Relaxed structures from a DFT study of Si on C's site near the interface of SiO2 on the polar faces of 4H-SiC

They can include metastable forms and reference structures, such as a clean host or a free molecule. Learned potentials proposed many of the starting structures, and made any amorphous part.

A periodic cell (C90H8O63Si121, charge +2, net moment 2 μB), relaxed in HSE06:
282
Lattice="11.0972 0 0 -0.4268 11.089 0 -0.8096 0.6209 25.9901" pbc="T T T"
C 4.065 4.636 0.5
C 4.936 1.636 0.643
C 3.174 7.626 0.621
C 7.969 1.045 0.724
C 0.973 5.301 0.716
C 6.163 6.864 0.694
C 8.281 9.028 0.699
C 10.856 0.11 0.762
C 1.89 2.381 0.754
C 10.016 3.05 0.787
C 7.037 3.891 0.77
C 9.189 6.068 0.8
C 0.186 8.289 0.8
C 5.31 9.816 0.776
C 2.322 10.56 0.752
Si 3.631 2.9 1.217
Si 2.756 5.854 1.153
Si 6.601 2.175 1.332
Si 5.742 5.132 1.277
Si 7.859 7.32 1.338
Si 4.882 8.084 1.315
Si 1.899 8.818 1.327
Si 7.041 10.324 1.253
Si 4.038 11.043 1.344
Si 1.463 0.66 1.366
Si 0.609 3.579 1.37
Si 8.742 4.321 1.376
Si -0.221 6.584 1.426
Si 9.986 9.498 1.367
Si 9.64 1.362 1.485
C 2.755 5.847 3.112
C 6.603 2.152 3.224
C 3.624 2.9 3.15
C 5.735 5.114 3.184
C 7.881 7.319 3.229
C 4.886 8.069 3.205
C 1.907 8.804 3.22
C 7.042 10.31 3.18
C 4.04 11.033 3.228
C 1.473 0.667 3.251
C 9.611 1.385 3.324
C 0.621 3.609 3.254
C 8.741 4.362 3.252
C -0.216 6.572 3.285
C 10.005 9.52 3.256
Si 6.18 0.426 3.828
Si 3.188 1.178 3.823
Si 5.317 3.39 3.809
Si 2.341 4.132 3.788
Si 7.443 5.595 3.836
Si 4.453 6.34 3.801
Si 1.502 7.073 3.831
Si 6.597 8.572 3.816
Si 3.61 9.298 3.83
Si 0.218 1.895 3.902
Si 8.314 2.636 3.856
Si 10.45 4.845 3.873
Si 9.586 7.804 3.874
Si 0.624 10.026 3.862
Si 8.732 10.749 3.881
C 6.18 0.415 5.727
C 3.19 1.172 5.733
C 8.325 2.639 5.737
C 5.321 3.383 5.717
C 2.337 4.139 5.701
C 7.447 5.596 5.741
C 4.46 6.339 5.719
C 1.497 7.074 5.738
C 6.595 8.566 5.729
C 3.609 9.284 5.726
C 0.213 1.898 5.787
C 10.449 4.853 5.762
C 9.59 7.808 5.766
C 0.628 10.031 5.769
C 8.73 10.755 5.773
Si 6.62 2.145 6.295
Si 3.603 2.91 6.308
Si 8.737 4.364 6.348
Si 5.735 5.109 6.338
Si 7.87 7.329 6.345
Si 4.89 8.062 6.345
Si 4.039 11.001 6.309
Si 1.492 0.669 6.38
Si 9.591 1.396 6.36
Si 0.645 3.633 6.355
Si 2.766 5.847 6.357
Si -0.211 6.581 6.351
Si 1.912 8.796 6.364
Si 10.017 9.532 6.381
Si 7.021 10.278 6.373
C 9.591 1.394 8.249
C 6.633 2.14 8.175
C 3.593 2.914 8.205
C 8.741 4.361 8.246
C 5.732 5.107 8.246
C -0.206 6.585 8.24
C 7.866 7.335 8.235
C 4.034 10.982 8.204
C 1.493 0.674 8.293
C 0.652 3.633 8.251
C 2.763 5.844 8.273
C 4.891 8.06 8.259
C 1.913 8.796 8.272
C 10.017 9.539 8.279
C 7.018 10.285 8.288
Si 4.9 1.652 8.622
Si 10.049 3.108 8.831
Si 7.006 3.857 8.807
Si 9.17 6.121 8.811
Si 7.889 0.924 8.885
Si 1.919 2.41 8.897
Si 4.033 4.609 8.891
Si 1.056 5.352 8.896
Si 6.171 6.83 8.875
Si 3.193 7.566 8.9
Si 0.202 8.303 8.886
Si 8.303 9.048 8.893
Si 5.312 9.78 8.892
Si 2.343 10.519 8.885
Si -0.653 11.267 8.893
C 10.051 3.095 10.706
C 6.995 3.861 10.685
C 9.169 6.132 10.669
C 7.917 0.916 10.828
Si 4.884 1.67 10.832
C 1.886 2.422 10.833
C 4.03 4.638 10.829
C 1.049 5.349 10.82
C 6.174 6.819 10.784
C 3.194 7.577 10.822
C 0.188 8.294 10.786
C 8.298 9.048 10.796
C 5.325 9.757 10.824
C 2.318 10.508 10.8
C -0.649 11.269 10.796
Si 8.765 4.383 11.098
Si 1.474 0.677 11.426
Si 5.771 5.098 11.411
Si -0.26 6.572 11.399
Si 7.888 7.303 11.39
Si 1.87 8.771 11.434
Si 10.015 9.542 11.399
Si 9.643 1.424 11.472
Si 0.573 3.65 11.473
Si 2.736 5.877 11.476
Si 4.905 8.017 11.484
Si 7.035 10.271 11.459
Si 6.924 2.263 11.629
Si 3.956 10.711 11.649
Si 3.397 3.104 11.697
C 8.733 4.323 12.827
C 1.484 0.681 13.275
C 5.817 5.077 13.284
C -0.288 6.538 13.297
C 7.902 7.266 13.282
C 1.875 8.795 13.307
C 10.018 9.56 13.265
C 7.023 10.275 13.339
C 9.596 1.451 13.447
C 0.556 3.633 13.42
C 2.773 5.862 13.38
C 4.917 8.045 13.422
C 6.658 2.18 13.486
C 4.012 10.935 13.498
C 3.549 2.957 13.584
Si 7.643 5.442 13.806
Si 10.196 4.811 13.855
Si 1.407 7.077 13.922
Si 9.593 7.819 13.857
Si 0.612 10.047 13.904
Si 6.186 0.401 14.025
Si 3.146 1.137 14.018
Si 0.235 1.875 14.018
Si 8.404 2.896 13.959
Si 5.358 3.435 14.027
Si 4.549 6.292 13.953
Si 6.668 8.515 13.977
Si 8.737 10.766 13.951
Si 2.199 4.233 14.13
Si 3.54 9.167 14.113
C 8.749 4.446 15.155
H 1.249 7.149 15.369
O 9.536 7.942 15.48
O 0.654 10.22 15.539
O 6.057 0.421 15.623
O 2.945 1.007 15.632
O 5.541 3.654 15.637
O 4.778 6.157 15.569
O 6.992 8.551 15.595
O 8.733 10.501 15.57
O 0.441 1.668 15.663
O 1.882 4.537 15.708
O 3.292 8.883 15.698
H 8.743 4.498 16.24
Si 8.484 8.993 16.153
Si 1.513 0.537 16.263
Si 5.158 4.927 16.573
H 10.424 1.859 17.149
O 2.402 6.747 17.146
Si 6.22 0.737 17.197
Si 2.346 5.137 17.16
Si 3.053 8.23 17.188
O 7.46 1.755 17.328
O 3.827 4.548 17.39
O 6.222 5.309 17.706
O 8.737 8.932 17.712
O 4.888 1.464 17.765
O 4.521 8.171 17.829
O 6.055 10.388 17.894
O 1.203 11.493 17.851
O 10.018 1.564 17.97
O 2.064 9.11 18.102
Si 8.599 2.162 18.407
O 1.471 4.568 18.379
O 8.686 3.786 18.502
O 8.929 6.474 18.72
Si 5.559 9.058 18.685
Si 8.375 7.978 18.968
Si 1.456 10.326 18.985
O 6.765 8.064 19.074
Si 4.542 2.211 19.171
O 2.981 2.593 19.286
Si 5.863 5.04 19.311
O 5.464 3.486 19.428
Si 8.688 5.067 19.501
Si 1.873 3.683 19.697
O 0.039 10.025 19.669
O 8.16 1.46 19.79
H 4.811 5.928 19.797
O 4.825 9.546 20.016
O 0.528 2.968 20.233
O 7.221 5.218 20.166
O 2.488 10.669 20.198
O 4.954 1.152 20.303
O 9.035 8.59 20.287
O 9.798 4.837 20.637
Si 4.039 10.762 20.705
Si 10.074 9.691 20.841
O 2.434 4.638 20.902
Si 8.659 1.165 21.295
Si -0.52 3.588 21.317
O 9.231 10.98 21.326
O 9.517 2.466 21.749
O 1.055 6.696 21.759
O -0.237 9.019 22.082
O 7.336 0.932 22.211
Si 1.647 5.247 22.189
O 4.508 10.675 22.247
O 0.403 4.223 22.506
Si 0.198 7.634 22.761
Si 5.621 11.526 23.078
O 9.974 6.792 23.211
O 2.528 5.51 23.519
O 5.229 1.575 23.846
O 1.148 7.918 24.047
O 8.829 4.464 24.116
O 4.113 3.704 24.225
O 9.767 2.034 24.328
O 5.083 5.993 24.314
O 3.941 8.185 24.271
O 6.684 8.248 24.283
O 2.388 10.118 24.334
O 8.715 10.377 24.343
O 6.168 10.655 24.311
O 0.002 11.245 24.335
O 2.625 1.586 24.368
Si 9.592 5.878 24.476
Si 3.684 5.179 24.602
Si 4.076 2.209 24.746
Si 5.325 7.517 24.813
Si 2.445 8.564 24.757
Si 7.322 9.671 24.832
Si 1.502 11.322 24.896
Si 9.636 11.628 24.886
Si 8.801 3.122 25.049
O 7.454 2.141 25.342
O -0.099 5.664 25.299
O 8.561 6.77 25.362
H 0.998 3.01 25.65
H 6.258 4.502 25.666
H -0.647 8.863 25.696
H 4.47 10.446 25.673

A periodic cell (C181H16O126Si241, charge +2, net moment 2 μB), relaxed in HSE06:
564
Lattice="10.6704 11.089 0 -11.524 11.089 0 -0.8096 0.6209 25.9901" pbc="T T T"
C 4.06 4.635 0.51
C 3.633 15.722 0.51
C 3.169 7.627 0.633
C -6.591 12.724 0.649
C 2.741 18.712 0.632
C 0.969 5.301 0.728
C -4.94 6.861 0.706
C 6.155 6.865 0.708
C -2.821 9.028 0.708
C 8.273 9.031 0.711
C -3.558 12.134 0.734
C 7.535 12.135 0.74
C 4.507 12.723 0.658
C 0.542 16.389 0.729
C 1.885 2.381 0.764
C -1.086 3.051 0.798
C -1.913 6.067 0.814
C 0.184 8.289 0.814
C -5.792 9.815 0.783
C 5.305 9.818 0.792
C -8.781 10.56 0.762
C 2.319 10.561 0.769
C -0.67 11.2 0.774
C 10.422 11.202 0.774
C 1.461 13.47 0.771
C -1.508 14.14 0.798
C -4.491 14.98 0.78
C 6.605 14.978 0.787
C -2.339 17.158 0.808
C -0.247 19.378 0.808
Si 2.752 5.855 1.169
Si -7.898 13.988 1.229
Si 3.201 13.987 1.238
Si 2.325 16.94 1.171
Si -6.22 8.083 1.328
Si 4.875 8.087 1.335
Si 1.896 8.819 1.348
Si -4.061 10.324 1.266
Si 7.034 10.327 1.276
Si -4.926 13.265 1.344
Si -5.787 16.221 1.291
Si 5.309 16.218 1.295
Si 1.466 19.907 1.339
Si 0.604 3.579 1.384
Si -2.361 4.319 1.395
Si -0.226 6.585 1.441
Si -3.243 7.32 1.351
Si -1.115 9.499 1.381
Si -7.064 11.042 1.354
Si 4.034 11.044 1.368
Si -10.067 11.75 1.379
Si 1.034 11.75 1.387
Si 6.169 13.264 1.357
Si 0.181 14.668 1.39
Si -2.785 15.411 1.387
Si -0.653 17.674 1.438
Si -3.671 18.411 1.351
Si -1.544 20.589 1.38
Si -1.888 12.451 1.498
Si 9.205 12.454 1.503
C 2.75 5.848 3.122
C 2.324 16.931 3.127
C -3.221 7.319 3.237
C -6.217 8.068 3.213
C 4.878 8.073 3.222
C 1.906 8.806 3.238
C -4.06 10.31 3.188
C 7.034 10.312 3.197
C -7.063 11.033 3.235
C 4.036 11.036 3.248
C -4.926 13.241 3.232
C 6.168 13.24 3.244
C -7.906 13.99 3.158
C 3.195 13.987 3.168
C -5.795 16.204 3.194
C 5.301 16.199 3.199
C -3.648 18.409 3.237
C 1.474 19.892 3.228
C 0.615 3.609 3.263
C -2.363 4.357 3.269
C -0.221 6.572 3.296
C -1.097 9.521 3.265
C -10.058 11.756 3.26
C 1.044 11.756 3.267
C -1.917 12.474 3.332
C 9.175 12.477 3.34
C 0.194 14.698 3.269
C -2.786 15.451 3.26
C -0.648 17.661 3.293
C -1.525 20.61 3.264
Si 2.334 4.133 3.801
Si 4.448 6.342 3.818
Si 1.497 7.074 3.848
Si -4.505 8.571 3.828
Si 6.591 8.573 3.833
Si -7.493 9.298 3.842
Si -5.35 11.515 3.839
Si -8.342 12.267 3.835
Si -6.213 14.48 3.822
Si 4.883 14.475 3.842
Si 1.916 15.214 3.819
Si -4.086 16.685 3.848
Si 4.021 17.428 3.817
Si 1.071 18.159 3.845
Si 0.21 1.896 3.917
Si -0.654 4.845 3.889
Si -3.661 5.595 3.852
Si -1.516 7.804 3.887
Si 3.607 9.308 3.865
Si 0.619 10.026 3.88
Si -2.371 10.75 3.894
Si 8.725 10.751 3.899
Si 5.745 11.518 3.862
Si 2.76 12.268 3.856
Si -0.213 12.984 3.918
Si -3.215 13.725 3.867
Si 7.871 13.722 3.89
Si -1.077 15.934 3.887
Si -1.943 18.893 3.886
Si 0.191 21.115 3.874
C 2.33 4.14 5.708
C -3.656 5.597 5.748
C 4.453 6.343 5.729
C 1.492 7.077 5.748
C -4.508 8.567 5.735
C 6.59 8.565 5.737
C -7.494 9.285 5.732
C -5.351 11.505 5.734
C -8.342 12.262 5.74
C -3.206 13.727 5.744
C -6.21 14.474 5.724
C 4.887 14.469 5.745
C 1.919 15.214 5.734
C -4.082 16.685 5.747
C 4.027 17.429 5.726
C 1.067 18.16 5.745
C 0.202 1.898 5.797
C -0.658 4.852 5.772
C -1.514 7.809 5.772
C 3.608 9.304 5.763
C 0.621 10.031 5.777
C -2.373 10.756 5.78
C 8.725 10.755 5.782
C 5.744 11.505 5.756
C 2.76 12.262 5.761
C -0.221 12.986 5.795
C 7.87 13.721 5.774
C -1.078 15.94 5.77
C -1.939 18.897 5.772
C 0.196 21.119 5.775
Si -7.065 11.001 6.321
Si -4.911 13.235 6.308
Si -7.929 14.001 6.32
Si -5.794 16.201 6.35
Si 0.636 3.633 6.369
Si -2.372 4.362 6.368
Si 2.76 5.849 6.371
Si -0.217 6.58 6.365
Si -3.233 7.328 6.356
Si -6.212 8.061 6.356
Si 4.885 8.068 6.366
Si 1.908 8.8 6.385
Si -1.085 9.532 6.394
Si -4.082 10.278 6.384
Si 7.015 10.278 6.392
Si 4.039 11.026 6.387
Si -10.041 11.758 6.392
Si 1.06 11.757 6.398
Si -1.938 12.485 6.372
Si 9.151 12.484 6.381
Si 6.159 13.225 6.374
Si 3.189 13.981 6.382
Si 0.218 14.718 6.373
Si -2.79 15.453 6.359
Si 5.303 16.198 6.354
Si 2.338 16.931 6.375
Si -0.641 17.668 6.363
Si -3.66 18.418 6.357
Si 1.48 19.882 6.374
Si -1.514 20.621 6.394
C -0.213 6.585 8.247
C -3.236 7.337 8.238
C -7.07 10.983 8.21
C -4.898 13.23 8.182
C -7.938 14.005 8.211
C -2.786 15.447 8.249
C 5.3 16.201 8.242
C -0.636 17.672 8.245
C -3.662 18.422 8.239
C 0.643 3.634 8.258
C -2.367 4.361 8.251
C 2.756 5.845 8.28
C -6.211 8.061 8.262
C 4.887 8.064 8.267
C -9.188 8.794 8.276
C 1.907 8.8 8.28
C -1.086 9.538 8.284
C -4.085 10.286 8.293
C 7.016 10.28 8.287
C 4.037 11.021 8.287
C -10.039 11.763 8.299
C 1.057 11.761 8.292
C -1.94 12.483 8.254
C 9.152 12.481 8.258
C 6.156 13.215 8.259
C 3.19 13.974 8.284
C 0.223 14.718 8.256
C -5.797 16.198 8.251
C 2.335 16.93 8.278
C -1.51 20.627 8.283
Si -6.633 12.742 8.635
Si -1.061 3.108 8.843
Si -1.935 6.117 8.821
Si -1.474 14.195 8.84
Si -4.522 14.948 8.815
Si 6.564 14.945 8.831
Si -2.357 17.208 8.816
Si 1.049 5.352 8.907
Si -4.931 6.827 8.881
Si -7.908 7.561 8.908
Si 3.189 7.572 8.912
Si 0.199 8.303 8.898
Si -2.798 9.047 8.901
Si -5.791 9.779 8.899
Si 5.311 9.786 8.919
Si -8.762 10.518 8.893
Si 2.337 10.525 8.912
Si -11.762 11.268 8.905
Si -0.656 11.266 8.9
Si -3.64 12.015 8.894
Si 7.448 12.007 8.913
Si 4.459 12.74 8.937
Si -9.614 13.499 8.906
Si 1.49 13.491 8.919
Si -7.497 15.701 8.899
Si 3.609 15.695 8.913
Si 0.63 16.436 8.904
Si -5.359 17.924 8.887
Si -0.229 19.39 8.892
Si -3.227 20.138 8.899
C -1.057 3.093 10.709
C -1.936 6.124 10.672
C -1.46 14.183 10.708
C 6.555 14.933 10.683
C -4.527 14.956 10.688
C -2.355 17.219 10.671
C 1.045 5.347 10.825
C -4.925 6.818 10.782
C -7.904 7.562 10.823
C 3.192 7.582 10.823
C 0.194 8.297 10.792
C -2.801 9.048 10.8
C -5.778 9.755 10.827
C 5.312 9.784 10.826
C -8.791 10.504 10.804
C 2.334 10.527 10.802
C -11.766 11.276 10.801
C -0.651 11.268 10.797
C -3.609 12.008 10.831
C 7.452 12.01 10.825
Si -6.642 12.758 10.844
C -9.646 13.509 10.836
C 1.487 13.5 10.827
C -7.497 15.73 10.832
C 3.613 15.695 10.822
C 0.628 16.432 10.817
C -5.358 17.92 10.788
C -0.242 19.381 10.787
C -3.229 20.135 10.796
C 4.456 12.738 10.868
Si -2.376 4.36 11.093
Si -2.746 15.465 11.1
Si -5.327 5.08 11.391
Si -0.268 6.572 11.403
Si -3.213 7.297 11.39
Si 1.892 8.813 11.422
Si -1.079 9.541 11.399
Si 7.019 10.281 11.441
Si -10.07 11.763 11.426
Si 1.062 11.768 11.41
Si -5.753 16.201 11.409
Si -0.678 17.648 11.397
Si -3.641 18.395 11.389
Si 1.447 19.844 11.434
Si -1.517 20.633 11.397
Si -1.518 1.424 11.459
Si 0.554 3.648 11.477
Si 2.733 5.891 11.474
Si -6.195 8.008 11.48
Si 4.902 8.069 11.469
Si -4.065 10.271 11.459
Si 4.027 11 11.483
Si -1.876 12.514 11.469
Si 6.179 13.25 11.453
Si 3.18 13.987 11.502
Si 0.194 14.712 11.457
Si 2.339 16.919 11.457
Si -7.15 10.711 11.646
Si -4.608 13.355 11.629
Si -8.138 14.199 11.694
C -2.361 4.339 12.816
C -2.788 15.411 12.827
C -5.281 5.075 13.268
C -0.29 6.535 13.303
C -3.199 7.266 13.283
C 1.876 8.805 13.294
C -1.08 9.559 13.267
C -4.077 10.277 13.339
C 7.02 10.278 13.328
C -10.048 11.767 13.276
C 1.055 11.769 13.264
C -5.706 16.172 13.284
C -0.712 17.622 13.292
C -3.621 18.356 13.281
C 1.448 19.875 13.307
C -1.509 20.646 13.263
C -1.518 1.451 13.433
C 0.55 3.631 13.425
C 2.772 5.867 13.379
C -6.182 8.043 13.419
C 4.918 8.057 13.407
C 4.023 10.98 13.404
C -1.927 12.541 13.444
C 6.195 13.264 13.382
C 0.141 14.716 13.405
C 2.357 16.942 13.359
C -7.091 10.934 13.499
C -4.866 13.273 13.489
C 3.158 14.008 13.464
C -7.979 14.048 13.579
Si -3.466 5.433 13.794
Si -1.313 15.891 13.843
Si -3.876 16.534 13.801
Si -1.929 18.905 13.848
Si -2.748 2.881 13.877
Si -0.921 4.801 13.858
Si -6.544 6.278 13.934
Si 4.549 6.312 13.94
Si 1.408 7.094 13.91
Si -1.506 7.817 13.853
Si -10.489 10.039 13.897
Si 0.619 10.054 13.89
Si -2.358 10.769 13.944
Si 8.724 10.772 13.935
Si 0.991 18.143 13.907
Si 0.211 1.872 14.009
Si -4.432 8.513 13.972
Si 6.664 8.528 13.964
Si 3.554 9.222 14.041
Si -5.341 11.493 14.017
Si 5.744 11.518 13.975
Si -8.387 12.228 14.011
Si 2.741 12.234 13.968
Si -0.182 12.965 14.002
Si -3.116 13.985 13.957
Si -6.169 14.53 14.019
Si 4.923 14.497 13.967
Si 1.824 15.279 14.049
Si 2.192 4.239 14.123
Si -7.558 9.16 14.106
C -2.39 4.408 15.136
C -2.764 15.534 15.151
H 1.25 7.168 15.356
H 0.832 18.211 15.355
O -1.565 7.944 15.479
O -10.438 10.208 15.535
O 0.663 10.226 15.53
O -1.984 19.029 15.474
O -6.313 6.147 15.557
O 4.784 6.173 15.561
O -4.11 8.558 15.595
O 6.995 8.553 15.589
O -2.368 10.507 15.568
O 8.737 10.504 15.561
O -5.473 11.515 15.619
O 5.639 11.532 15.587
O -8.588 12.103 15.629
O 2.528 12.112 15.594
O -5.995 14.747 15.634
O 5.091 14.715 15.592
O 0.423 1.653 15.661
O 1.891 4.543 15.709
O -7.8 8.88 15.698
O 3.318 8.941 15.651
O 0.013 12.76 15.655
O 1.553 15.57 15.656
Si -2.616 8.997 16.142
Si -3.037 20.085 16.135
H -2.41 4.448 16.221
Si -10.018 11.62 16.25
Si 1.105 11.639 16.23
H -2.768 15.588 16.236
Si 4.75 15.989 16.532
Si -6.363 16.031 16.558
H -0.707 1.797 17.109
Si 2.357 5.171 17.144
O 2.42 6.78 17.109
Si 3.07 8.269 17.125
H -1.11 12.899 17.122
Si 1.956 16.193 17.11
O 1.991 17.808 17.123
Si -8.045 8.209 17.175
Si -5.312 11.828 17.188
Si 5.791 11.838 17.156
O -4.074 12.847 17.332
O 7.022 12.863 17.329
O 3.438 15.632 17.399
O -7.689 15.668 17.394
O -4.843 5.276 17.663
O -2.362 8.939 17.704
O 4.456 12.549 17.747
O -5.293 16.4 17.694
O -2.776 20.023 17.698
O -6.583 8.167 17.839
O 4.53 8.194 17.79
O -9.893 11.474 17.841
O 1.215 11.51 17.827
O -6.643 12.553 17.764
O -5.05 10.391 17.889
O 6.065 10.405 17.868
O -1.087 1.551 17.959
O -1.51 12.646 17.96
O -9.043 9.076 18.098
O 2.082 9.13 18.066
O 1.061 15.633 18.327
O 1.485 4.619 18.379
Si -2.924 13.248 18.399
Si 8.171 13.248 18.399
O -2.392 3.782 18.513
O -2.835 14.872 18.504
Si 5.568 9.073 18.65
O -2.159 6.479 18.719
Si -5.537 9.057 18.678
O -2.595 17.564 18.716
Si -3.147 19.072 18.949
Si -2.718 7.982 18.955
Si -9.639 10.307 18.97
Si 1.47 10.339 18.952
O -4.328 8.066 19.068
O -4.756 19.162 19.05
Si -6.991 13.309 19.162
Si 4.124 13.299 19.151
Si -5.229 5.033 19.263
O -8.552 13.701 19.274
O 2.563 13.68 19.289
Si -5.662 16.134 19.293
O -6.065 14.581 19.422
O 5.051 14.568 19.415
Si -2.41 5.071 19.496
Si -2.838 16.158 19.494
Si 1.874 3.712 19.683
H -6.283 5.926 19.732
O 0.058 10.029 19.656
Si 1.451 14.776 19.665
O -0.381 21.106 19.674
O 7.738 12.549 19.788
O -3.359 12.551 19.789
H -6.71 17.025 19.781
O -6.253 9.555 20.019
O 4.84 9.553 19.991
O -3.886 5.227 20.141
O 0.522 3.002 20.212
O -8.602 10.655 20.181
O 2.5 10.674 20.174
O 0.101 14.071 20.208
O -4.307 16.309 20.157
O -2.052 8.596 20.273
O 4.54 12.245 20.289
O -6.587 12.253 20.302
O -2.491 19.678 20.276
O -1.733 15.929 20.637
O -1.319 4.849 20.655
Si -7.056 10.767 20.696
Si 4.05 10.766 20.681
Si -1.009 9.694 20.823
Si -1.452 20.774 20.837
O 2.438 4.645 20.907
O 2 15.741 20.872
Si -0.524 3.597 21.31
O -1.853 10.98 21.316
O 9.23 10.974 21.325
Si -2.855 12.253 21.29
Si 8.236 12.253 21.291
Si -0.942 14.679 21.301
O -1.568 2.46 21.746
O -1.994 13.552 21.745
O 1.052 6.695 21.768
O 0.629 17.786 21.761
O -0.234 9.018 22.072
O -0.674 20.099 22.085
Si 1.647 5.246 22.195
O -6.589 10.686 22.242
O 4.514 10.676 22.229
O -4.18 12.021 22.21
O 6.913 12.026 22.213
Si 1.227 16.334 22.174
O 0.403 4.221 22.504
O -0.015 15.307 22.491
Si 0.196 7.638 22.766
Si -0.23 18.718 22.766
Si -5.473 11.531 23.076
Si 5.618 11.526 23.072
O -1.125 6.797 23.223
O -1.548 17.871 23.218
O 2.524 5.507 23.528
O 2.11 16.584 23.507
O -6.291 12.669 23.848
O 4.792 12.655 23.847
O -2.27 4.465 24.126
O 1.145 7.927 24.051
O -2.694 15.551 24.125
O 0.72 19 24.051
O -7.416 14.792 24.233
O 3.696 14.789 24.241
O -1.342 2.036 24.337
O -6.02 5.994 24.322
O -7.162 8.186 24.283
O -4.42 8.249 24.296
O 3.935 8.187 24.282
O -8.723 10.113 24.343
O 2.387 10.122 24.35
O -4.93 10.656 24.308
O 6.162 10.652 24.305
O 0.002 11.245 24.349
O -11.101 11.254 24.346
O -1.758 13.122 24.337
O -6.449 17.084 24.325
O -4.847 19.337 24.3
O -2.384 10.378 24.354
O -8.895 12.669 24.373
O 2.196 12.678 24.385
O -2.815 21.468 24.356
Si -1.508 5.88 24.488
Si -1.931 16.964 24.488
Si -7.846 16.267 24.615
Si 3.254 16.264 24.61
Si -5.778 7.516 24.828
Si 5.317 7.518 24.83
Si -8.658 8.56 24.771
Si 2.441 8.568 24.772
Si -3.78 9.674 24.843
Si 7.313 9.675 24.845
Si -7.446 13.296 24.754
Si 3.651 13.294 24.762
Si -9.601 11.322 24.908
Si 1.5 11.325 24.916
Si -1.462 11.628 24.901
Si 9.629 11.632 24.9
Si -2.304 3.124 25.064
Si -2.722 14.21 25.062
O -0.101 5.666 25.309
O -0.526 16.75 25.311
O -2.541 6.767 25.374
O -4.069 13.23 25.352
O 7.019 13.233 25.357
O -2.963 17.859 25.369
H 0.992 3.01 25.659
H -0.644 8.864 25.71
H -6.631 10.445 25.681
H 4.465 10.45 25.689
H 0.57 14.099 25.667
H -5.27 15.592 25.676
H 5.825 15.585 25.683
H -1.081 19.953 25.704
